Relaxed structures from a DFT study of these cases:
- interstitial C in TaSi2 (P6222)
- off-center C on Ta's site in TaSi2 (P6222)
- C on Si's site in TaSi2 (P6222)

They can include metastable forms and reference structures, such as a clean host or a free molecule. Learned potentials proposed many of the starting structures, and made any amorphous part.

A periodic cell (CSi162Ta80), relaxed in r2SCAN:
243
Lattice="14.3266 0 0 -7.1633 12.4072 0 0 0 19.6811" pbc="T T T"
Si 1.24 0.609 1.135
Si 10.596 0.629 1.098
Si 5.916 0.66 1.097
Ta 3.594 2.069 1.094
Ta 8.334 2.072 1.095
Si 1.331 3.514 1.101
Si 6.024 3.483 1.093
Si 10.797 3.52 1.102
Si 3.534 4.793 1.093
Si 8.302 4.793 1.091
Si -1.311 4.864 1.145
Ta 1.209 6.213 1.097
Ta 5.965 6.205 1.091
Ta 10.723 6.223 1.101
Si -1.138 7.616 1.099
Si 3.634 7.618 1.09
Si 8.409 7.621 1.097
Si -3.64 8.93 1.101
Si 1.142 8.928 1.091
Si 5.906 8.925 1.099
Ta -5.96 10.329 1.106
Ta -1.186 10.34 1.092
Ta 3.566 10.328 1.091
Si -3.506 11.744 1.091
Si 1.248 11.752 1.095
Si 6.049 11.664 1.188
Si -0.756 1.786 1.691
Ta -0.006 4.161 3.239
Ta 7.163 0.001 3.284
Ta 11.904 0.016 3.263
Si 4.775 1.323 3.289
Si 9.541 1.333 3.278
Si 2.307 2.741 3.282
Si 7.158 2.827 3.285
Si 11.975 2.785 3.253
Ta 4.771 4.132 3.283
Ta 9.546 4.139 3.284
Si 2.395 5.433 3.28
Si 7.159 5.446 3.281
Si -2.407 5.473 3.296
Si -0.002 6.949 3.278
Si 4.778 6.96 3.281
Si 9.544 6.97 3.292
Ta -2.386 8.278 3.288
Ta 2.389 8.269 3.276
Ta 7.16 8.288 3.286
Si -4.777 9.591 3.294
Si 0.002 9.589 3.283
Si 4.78 9.595 3.28
Si -2.383 11.1 3.285
Si 2.396 11.109 3.281
Si 7.184 11.16 3.316
Ta -4.717 12.381 3.301
Si 13.244 0.693 5.374
Si -1.205 3.416 5.42
Si -6.047 11.791 5.447
Si 3.651 0.654 5.483
Si 8.419 0.655 5.47
Ta 1.216 2.058 5.505
Ta 5.978 2.067 5.475
Ta 10.748 2.072 5.457
Si 3.509 3.479 5.453
Si 8.302 3.481 5.473
Si 1.248 4.781 5.457
Si 6.025 4.79 5.469
Si 10.815 4.774 5.472
Ta -1.189 6.198 5.465
Ta 3.581 6.207 5.468
Ta 8.361 6.197 5.47
Si -3.638 7.617 5.47
Si 1.142 7.615 5.468
Si 5.91 7.615 5.469
Si -1.13 8.926 5.468
Si 3.639 8.928 5.467
Si 8.415 8.928 5.471
Ta -3.584 10.342 5.474
Ta 1.199 10.34 5.467
Ta 5.97 10.326 5.472
Si -1.245 11.748 5.471
Si 3.545 11.759 5.473
Si 10.689 0.662 7.649
Si -1.249 4.773 7.639
Ta 1.194 6.2 7.65
Ta 8.356 10.338 7.649
Si 6.021 11.779 7.616
Si 1.13 0.654 7.66
Si 5.912 0.652 7.657
Ta 3.575 2.072 7.651
Ta 8.353 2.067 7.658
Ta 13.128 2.064 7.657
Si 1.246 3.474 7.65
Si 6.024 3.481 7.657
Si 10.804 3.474 7.654
Si 3.524 4.787 7.65
Si 8.298 4.791 7.656
Ta -3.58 6.202 7.651
Ta 5.966 6.203 7.657
Si -1.135 7.61 7.653
Si 3.639 7.615 7.655
Si 8.415 7.614 7.655
Si -3.638 8.926 7.657
Si 1.137 8.927 7.654
Si 5.914 8.928 7.657
Ta -1.192 10.338 7.657
Ta 3.584 10.342 7.653
Si -3.527 11.749 7.659
Si 1.254 11.752 7.655
Ta 2.388 -0.001 9.843
Ta 7.163 0.001 9.843
Si -0.001 1.31 9.838
Si 4.773 1.313 9.843
Si 9.552 1.31 9.838
Si 2.386 2.826 9.839
Si 7.162 2.824 9.842
Si 11.94 2.822 9.838
Ta 0 4.135 9.839
Ta 4.776 4.137 9.844
Ta 9.552 4.134 9.84
Si -2.383 5.446 9.834
Si 2.389 5.448 9.838
Si 7.163 5.447 9.842
Si 0.002 6.956 9.838
Si 4.774 6.96 9.841
Si 9.552 6.958 9.84
Ta -2.387 8.27 9.841
Ta 2.388 8.271 9.841
Ta 7.164 8.271 9.841
Si -4.777 9.584 9.839
Si 0.001 9.582 9.842
Si 4.776 9.585 9.839
Si -2.388 11.095 9.842
Si 2.387 11.095 9.84
Si 7.154 11.096 9.828
Ta 4.775 12.406 9.836
Si 3.639 0.656 12.029
Si 8.415 0.658 12.028
Si 13.189 0.655 12.022
Ta 1.193 2.067 12.025
Ta 5.969 2.068 12.029
Ta 10.745 2.069 12.024
Si -1.252 3.48 12.022
Si 3.523 3.479 12.029
Si 8.3 3.48 12.028
Si 1.251 4.792 12.026
Si 6.028 4.791 12.028
Si 10.803 4.793 12.024
Ta -1.194 6.204 12.025
Ta 3.58 6.203 12.029
Ta 8.357 6.203 12.028
Si -3.64 7.616 12.026
Si 1.135 7.616 12.026
Si 5.911 7.616 12.028
Si -1.136 8.927 12.028
Si 3.64 8.927 12.026
Si 8.415 8.927 12.026
Ta -3.582 10.339 12.028
Ta 1.194 10.34 12.028
Ta 5.969 10.338 12.026
Si -6.03 11.748 12.022
Si -1.252 11.752 12.029
Si 3.525 11.751 12.026
Si 1.141 0.653 14.209
Si 5.911 0.657 14.216
Si 10.684 0.656 14.207
Ta -1.195 2.068 14.206
Ta 3.579 2.067 14.218
Ta 8.357 2.069 14.218
Si 1.25 3.482 14.21
Si 6.026 3.48 14.216
Si 10.8 3.481 14.211
Si -1.255 4.791 14.208
Si 3.522 4.792 14.215
Si 8.296 4.792 14.214
Ta 1.194 6.205 14.212
Ta 5.967 6.203 14.214
Ta 10.741 6.205 14.212
Si -1.136 7.616 14.214
Si 3.638 7.618 14.214
Si 8.412 7.618 14.214
Si -3.638 8.926 14.214
Si 1.136 8.927 14.214
Si 5.911 8.928 14.214
Ta -5.965 10.339 14.211
Ta -1.193 10.341 14.214
Ta 3.581 10.339 14.213
Si -3.522 11.751 14.216
Si 1.253 11.753 14.214
Si 6.032 11.751 14.207
Ta 7.168 0.003 16.4
Ta 11.938 0.001 16.383
Si 0.002 1.325 16.385
Si 4.775 1.313 16.405
Si 9.558 1.321 16.413
Si 2.383 2.821 16.411
Si 7.164 2.827 16.405
Si 11.939 2.816 16.398
Ta -0.005 4.135 16.393
Ta 4.77 4.136 16.4
Ta 9.547 4.139 16.399
Si 2.384 5.448 16.401
Si 7.161 5.449 16.401
Si -2.393 5.456 16.393
Si -0.002 6.956 16.402
Si 4.775 6.964 16.399
Si 9.547 6.96 16.401
Ta -2.387 8.267 16.402
Ta 2.388 8.273 16.401
Ta 7.162 8.278 16.403
Si -4.775 9.586 16.403
Si 0 9.583 16.4
Si 4.779 9.59 16.405
Si -2.385 11.097 16.401
Si 2.389 11.099 16.402
Si 7.171 11.085 16.395
Ta -4.772 12.405 16.403
Si 13.25 0.545 18.509
Si 3.642 0.652 18.589
Si 8.415 0.662 18.589
Ta 1.178 2.061 18.589
Ta 5.972 2.069 18.59
Ta 10.769 2.081 18.607
Si 3.524 3.479 18.588
Si 8.304 3.488 18.59
Si -1.31 3.586 18.554
Si 1.234 4.788 18.595
Si 6.024 4.795 18.584
Si 10.776 4.81 18.594
Ta -1.198 6.196 18.597
Ta 3.585 6.204 18.585
Ta 8.343 6.215 18.587
Si -3.648 7.624 18.588
Si 1.14 7.614 18.589
Si 5.909 7.619 18.586
Si -1.136 8.929 18.587
Si 3.633 8.93 18.587
Si 8.417 8.928 18.593
Ta -3.573 10.335 18.588
Ta 1.191 10.343 18.585
Ta 5.97 10.361 18.607
Si -6.008 11.752 18.613
Si -1.247 11.752 18.585
Si 3.538 11.76 18.595
C 13.122 2.048 19.553

A periodic cell (CSi161Ta81), relaxed in r2SCAN:
243
Lattice="14.3266 0 0 -7.1633 12.4072 0 0 0 19.6811" pbc="T T T"
Si 1.109 0.646 1.09
Si 5.899 0.667 1.1
Si 10.685 0.656 1.094
Ta 8.358 2.071 1.097
Ta 13.123 2.069 1.084
Si 1.26 3.468 1.128
Si 6.025 3.48 1.104
Si 10.799 3.48 1.092
Si -1.247 4.789 1.103
Si 3.513 4.793 1.106
Si 8.297 4.793 1.096
Ta -3.579 6.203 1.097
Ta 1.19 6.2 1.101
Ta 5.967 6.203 1.095
Si -1.137 7.615 1.096
Si 3.639 7.612 1.096
Si 8.413 7.615 1.095
Si -3.643 8.93 1.097
Si 1.133 8.926 1.095
Si 5.912 8.926 1.092
Ta -1.204 10.345 1.1
Ta 3.578 10.337 1.093
Ta 8.356 10.337 1.093
Si 6.018 11.744 1.092
Si -3.536 11.757 1.11
Si 1.246 11.753 1.093
Ta 3.517 2.094 1.243
Si -0.033 1.305 3.247
Ta 2.388 0.097 3.28
Si 4.809 1.305 3.313
Si 9.551 1.308 3.28
C 2.388 2.694 3.28
Si 7.161 2.825 3.283
Si 11.941 2.825 3.277
Ta 0.025 4.097 3.285
Ta 4.751 4.097 3.275
Ta 9.551 4.137 3.28
Si -2.377 5.437 3.28
Si 2.388 5.423 3.28
Si 7.152 5.437 3.281
Si 0 6.953 3.282
Si 4.775 6.953 3.278
Si 9.551 6.961 3.28
Ta -2.387 8.272 3.279
Ta 2.388 8.262 3.28
Ta 7.163 8.272 3.282
Si -4.776 9.577 3.28
Si 0.001 9.581 3.281
Si 4.775 9.581 3.279
Si -2.398 11.1 3.288
Si 2.388 11.091 3.28
Si 7.174 11.1 3.273
Ta -0.001 12.4 3.282
Ta 4.777 12.4 3.279
Ta 1.259 2.094 5.317
Si 3.516 3.468 5.432
Si 3.666 0.646 5.471
Si 8.418 0.656 5.467
Si 13.203 0.667 5.46
Ta 5.979 2.069 5.476
Ta 10.744 2.071 5.463
Si -1.25 3.48 5.457
Si 8.303 3.48 5.468
Si 1.262 4.793 5.454
Si 6.022 4.789 5.457
Si 10.805 4.793 5.464
Ta -1.191 6.203 5.465
Ta 3.586 6.2 5.459
Ta 8.354 6.203 5.463
Si -3.638 7.615 5.466
Si 1.137 7.612 5.464
Si 5.912 7.615 5.464
Si -1.137 8.926 5.468
Si 3.642 8.926 5.466
Si 8.419 8.93 5.464
Ta -3.58 10.337 5.467
Ta 1.197 10.337 5.468
Ta 5.98 10.345 5.46
Si -1.243 11.744 5.468
Si -6.016 11.757 5.45
Si 3.529 11.753 5.467
Si 1.151 0.683 7.612
Ta -1.19 2.072 7.646
Ta 3.587 2.068 7.642
Si 1.244 3.455 7.623
Si -1.249 4.788 7.647
Si 3.531 4.78 7.637
Ta 1.195 6.192 7.644
Ta -5.964 10.35 7.646
Si 6.035 11.758 7.647
Si 5.918 0.655 7.657
Si 10.693 0.658 7.65
Ta 8.362 2.069 7.654
Si 6.027 3.483 7.652
Si 10.805 3.48 7.65
Si 8.301 4.794 7.652
Ta -3.58 6.205 7.652
Ta 5.972 6.204 7.65
Si -1.134 7.614 7.653
Si 3.643 7.613 7.651
Si 8.417 7.618 7.652
Si -3.637 8.926 7.653
Si 1.139 8.924 7.653
Si 5.914 8.929 7.65
Ta -1.19 10.338 7.655
Ta 3.585 10.34 7.652
Si -3.52 11.749 7.654
Si 1.256 11.75 7.654
Ta 2.387 0.004 9.83
Ta 7.165 -0.001 9.841
Ta 11.943 0 9.836
Si 0.004 1.311 9.832
Si 4.776 1.313 9.838
Si 9.554 1.31 9.84
Si 2.39 2.824 9.832
Si 7.164 2.824 9.84
Si 11.943 2.823 9.836
Ta 0.005 4.134 9.83
Ta 4.777 4.135 9.838
Ta 9.553 4.135 9.839
Si -2.385 5.446 9.838
Si 2.391 5.444 9.833
Si 7.164 5.448 9.84
Si 0.003 6.956 9.838
Si 4.778 6.958 9.837
Si 9.552 6.961 9.839
Ta -2.386 8.271 9.84
Ta 2.39 8.268 9.838
Ta 7.165 8.273 9.838
Si -4.775 9.585 9.837
Si 0.003 9.582 9.841
Si 4.778 9.583 9.837
Si -2.387 11.096 9.841
Si 2.391 11.094 9.84
Si 7.168 11.099 9.835
Si 3.638 0.656 12.025
Si 8.416 0.657 12.028
Si 13.194 0.658 12.023
Ta 1.196 2.068 12.024
Ta 5.969 2.068 12.028
Ta 10.747 2.069 12.026
Si -1.248 3.48 12.023
Si 3.524 3.479 12.026
Si 8.3 3.48 12.027
Si 1.252 4.791 12.024
Si 6.027 4.791 12.028
Si 10.804 4.792 12.026
Ta -1.193 6.204 12.026
Ta 3.582 6.202 12.025
Ta 8.358 6.204 12.027
Si -3.639 7.616 12.027
Si 1.138 7.614 12.027
Si 5.912 7.615 12.026
Si -1.135 8.928 12.028
Si 3.641 8.927 12.026
Si 8.416 8.929 12.026
Ta -3.581 10.34 12.027
Ta 1.195 10.339 12.028
Ta 5.971 10.34 12.024
Si -6.024 11.753 12.024
Si -1.252 11.752 12.029
Si 3.526 11.752 12.026
Si 1.137 0.656 14.216
Si 5.908 0.658 14.219
Si 10.686 0.657 14.213
Ta -1.194 2.068 14.213
Ta 3.58 2.068 14.217
Ta 8.355 2.069 14.216
Si 1.251 3.479 14.215
Si 6.024 3.48 14.219
Si 10.802 3.48 14.214
Si -1.252 4.791 14.214
Si 3.523 4.791 14.217
Si 8.298 4.792 14.215
Ta -3.582 6.204 14.214
Ta 1.194 6.202 14.217
Ta 5.968 6.204 14.216
Si -1.137 7.615 14.215
Si 3.638 7.614 14.215
Si 8.414 7.616 14.214
Si -3.64 8.929 14.215
Si 1.135 8.927 14.215
Si 5.911 8.928 14.213
Ta -5.97 10.34 14.214
Ta -1.196 10.34 14.218
Ta 3.58 10.339 14.214
Si -3.527 11.753 14.217
Si 1.249 11.752 14.215
Si 6.027 11.752 14.212
Ta 2.388 0.004 16.412
Ta 7.159 0 16.405
Ta 11.937 -0.001 16.4
Si 0 1.313 16.404
Si 4.771 1.311 16.409
Si 9.548 1.31 16.401
Si 2.386 2.824 16.41
Si 7.159 2.823 16.405
Si 11.938 2.824 16.401
Ta -0.001 4.135 16.404
Ta 4.771 4.134 16.411
Ta 9.549 4.135 16.403
Si -2.389 5.448 16.402
Si 2.385 5.444 16.409
Si 7.16 5.446 16.403
Si -0.002 6.958 16.404
Si 4.772 6.956 16.404
Si 9.55 6.961 16.402
Ta -2.39 8.273 16.403
Ta 2.385 8.268 16.403
Ta 7.161 8.271 16.402
Si -4.776 9.585 16.404
Si -0.002 9.583 16.404
Si 4.772 9.582 16.4
Si -2.392 11.099 16.407
Si 2.384 11.094 16.402
Si 7.162 11.096 16.4
Si 3.625 0.683 18.629
Si 8.409 0.658 18.591
Si 13.184 0.655 18.585
Ta 1.188 2.068 18.6
Ta 5.965 2.072 18.596
Ta 10.74 2.069 18.588
Si -1.252 3.483 18.589
Si 3.531 3.455 18.618
Si 8.297 3.48 18.591
Si 1.244 4.78 18.604
Si 6.025 4.788 18.595
Si 10.801 4.794 18.589
Ta -1.196 6.204 18.591
Ta 3.58 6.192 18.597
Ta 8.356 6.205 18.589
Si -3.642 7.618 18.59
Si 1.133 7.613 18.591
Si 5.909 7.614 18.589
Si -1.139 8.929 18.591
Si 3.637 8.924 18.589
Si 8.413 8.926 18.589
Ta 1.191 10.34 18.59
Ta 5.965 10.338 18.586
Ta -3.587 10.35 18.596
Si -6.031 11.749 18.588
Si -1.259 11.758 18.595
Si 3.52 11.75 18.587
